Relaxed structures: In0.0625Al0.9375As0.625Sb0.375/In0.1875Al0.3125Ga0.5As on InP(110)

Each layer is strained to the substrate's lattice, and an alloy is one quasirandom cell.

Bulk In0.0625Al0.9375As0.625Sb0.375, strained in its (110) plane (15 Al, 10 As, 1 In and 6 Sb atoms), relaxed in r2SCAN+rVV10:
32
Lattice="8.3226 0 0 0 11.77 0 0 0 8.3068" pbc="T T T"
In 0.111 11.741 0.945
Al 4.042 11.731 0.926
Sb 2.081 4.467 1
Sb 6.242 4.474 0.981
Al 0.008 6.086 1.026
Al 4.156 6.084 1.024
As 2.175 10.147 1.014
Sb 6.162 10.172 1.023
Sb 4.115 1.405 3.138
Al 6.216 2.967 3.116
Al 2.098 8.845 3.143
Sb 0.035 1.49 3.235
Al 2.1 3.089 3.248
As 0.036 7.417 3.157
As 4.132 7.397 3.167
Al 6.235 8.751 3.253
As 2.091 4.498 5.245
Sb 6.231 4.494 5.229
Al 0.11 5.975 5.211
Al 4.051 5.975 5.212
As 2.081 10.239 5.227
As 6.243 10.244 5.232
Al 0.006 11.626 5.286
Al 4.153 11.627 5.286
As 0.028 1.491 7.127
Al 2.088 2.898 7.143
As 4.118 1.41 7.222
Al 6.223 2.786 7.237
As 0.038 7.417 7.233
As 4.132 7.401 7.223
Al 6.239 8.71 7.15
Al 2.096 8.809 7.25

Bulk In0.1875Al0.3125Ga0.5As, strained in its (110) plane (5 Al, 16 As, 8 Ga and 3 In atoms), relaxed in r2SCAN+rVV10:
32
Lattice="8.3226 0 0 0 11.77 0 0 0 7.9996" pbc="T T T"
As 2.173 4.324 1.012
As 6.142 4.346 1.005
In 0.011 5.833 1.023
Ga 4.142 5.839 1.019
As 2.179 10.223 1
In 0.018 11.765 1.011
Al 4.141 11.767 1.011
As 6.139 10.312 1.093
As 4.15 1.482 3.005
Ga 2.113 2.925 3.029
Al 6.211 2.93 3.029
As 4.161 7.349 3.015
Al 2.108 8.806 3.031
Al 6.209 8.824 3.039
As 0.009 1.592 3.088
As 8.315 7.459 3.089
As 6.242 10.427 4.911
Al 0.019 0.033 4.989
Ga 4.15 0.013 4.986
As 2.092 4.426 4.983
As 6.232 4.449 4.994
Ga 4.146 5.844 4.983
Ga 0.017 5.865 4.982
As 2.094 10.338 4.994
As 0 1.573 6.915
As 0.101 7.369 6.917
As 4.158 1.462 6.989
Ga 2.113 2.932 6.967
Ga 6.206 2.939 6.968
As 4.07 7.261 6.99
Ga 2.12 8.81 6.963
In 6.213 8.801 6.965

A superlattice of the two layers (40 Al, 52 As, 16 Ga, 8 In and 12 Sb atoms), relaxed in r2SCAN:
128
Lattice="8.3226 0 0 0 11.77 0 0 0 32.6128" pbc="T T T"
Al 4.029 0.007 0.941
In 0.126 0.018 0.955
Sb 6.242 4.506 0.988
As 2.176 10.163 1.019
Sb 2.082 4.451 1.071
Al 0.029 6.084 1.115
Al 4.134 6.084 1.088
Sb 6.16 10.268 1.163
Al 6.213 2.971 3.117
Sb 4.103 1.421 3.179
As 0.038 7.446 3.212
As 4.128 7.42 3.212
Al 2.099 8.876 3.171
Sb 0.038 1.504 3.274
Al 2.097 3.1 3.327
Al 6.232 8.771 3.326
Sb 6.23 4.505 5.238
As 2.089 4.529 5.305
Al 0.104 5.998 5.254
Al 4.055 5.997 5.255
As 2.081 10.26 5.261
As 6.24 10.259 5.303
Al 0.003 11.642 5.328
Al 4.155 11.645 5.327
As 0.028 1.512 7.165
Al 2.087 2.92 7.195
Al 6.235 8.731 7.217
As 4.119 1.434 7.258
Al 6.223 2.809 7.267
As 0.034 7.438 7.269
As 4.132 7.417 7.268
Al 2.096 8.826 7.282
In 0.11 -0.001 9.297
Sb 6.243 4.485 9.332
As 2.175 10.173 9.345
Al 4.038 11.76 9.269
Sb 2.078 4.48 9.365
Al 0.007 6.1 9.352
Al 4.154 6.095 9.369
Sb 6.158 10.203 9.387
Sb 4.109 1.433 11.486
Al 6.218 2.985 11.483
As 0.036 7.442 11.458
As 4.13 7.418 11.5
Al 2.098 8.87 11.47
Sb 0.038 1.508 11.597
Al 2.097 3.118 11.627
Al 6.234 8.77 11.607
Al 0.102 6.011 13.499
Al 4.058 5.998 13.539
As 2.087 4.525 13.629
Sb 6.234 4.514 13.6
As 2.088 10.253 13.559
As 6.235 10.259 13.592
Al 4.156 11.65 13.625
Al 0.004 11.649 13.655
As 0.016 1.519 15.505
Al 2.11 2.911 15.541
As 0.015 7.48 15.473
As 4.14 1.407 15.578
Al 6.208 2.827 15.638
As 4.144 7.369 15.582
Al 2.111 8.81 15.575
Al 6.209 8.785 15.557
In 8.318 5.834 17.536
As 2.174 4.328 17.558
As 6.143 4.314 17.607
Ga 4.159 5.838 17.566
As 2.179 10.212 17.601
As 6.139 10.213 17.559
In 0.003 11.714 17.605
Al 4.151 11.721 17.594
As 4.164 1.455 19.576
Ga 2.119 2.907 19.578
Al 6.215 2.917 19.631
As 4.165 7.321 19.586
As 8.32 7.425 19.643
Al 2.11 8.776 19.611
Al 6.214 8.793 19.572
As 0.006 1.569 19.659
As 6.245 10.402 21.446
As 2.095 4.394 21.545
Al 0.022 0.01 21.558
As 6.237 4.429 21.584
Ga 0.024 5.842 21.554
Ga 4.147 5.816 21.556
As 2.093 10.309 21.572
Ga 4.149 11.756 21.558
As 0.001 1.544 23.487
Ga 2.112 2.904 23.532
Ga 6.211 2.915 23.546
As 0.104 7.344 23.498
Ga 2.121 8.786 23.544
In 6.217 8.779 23.51
As 4.161 1.436 23.565
As 4.072 7.24 23.561
As 2.172 4.308 25.573
As 6.143 4.332 25.572
In 0.011 5.823 25.627
Ga 4.142 5.822 25.597
As 2.18 10.197 25.587
As 6.14 10.281 25.649
In 0.018 11.736 25.582
Al 4.144 11.74 25.586
As 4.154 1.459 27.576
As 0.006 1.577 27.647
Ga 2.115 2.9 27.582
Al 6.21 2.915 27.585
As 4.162 7.33 27.603
Al 2.109 8.787 27.626
Al 6.207 8.808 27.609
As 8.315 7.442 27.715
Al 0.018 0.014 29.539
As 2.093 4.411 29.528
As 6.231 4.433 29.54
As 6.243 10.416 29.473
Ga 0.024 5.837 29.619
Ga 4.141 5.824 29.579
As 2.082 10.329 29.58
Ga 4.143 11.768 29.567
As 0.013 1.548 31.455
Ga 2.089 2.929 31.497
Ga 6.229 2.914 31.491
In 6.243 8.744 31.487
As 4.14 1.477 31.552
As 0.117 7.317 31.602
As 4.057 7.3 31.555
Ga 2.1 8.807 31.552
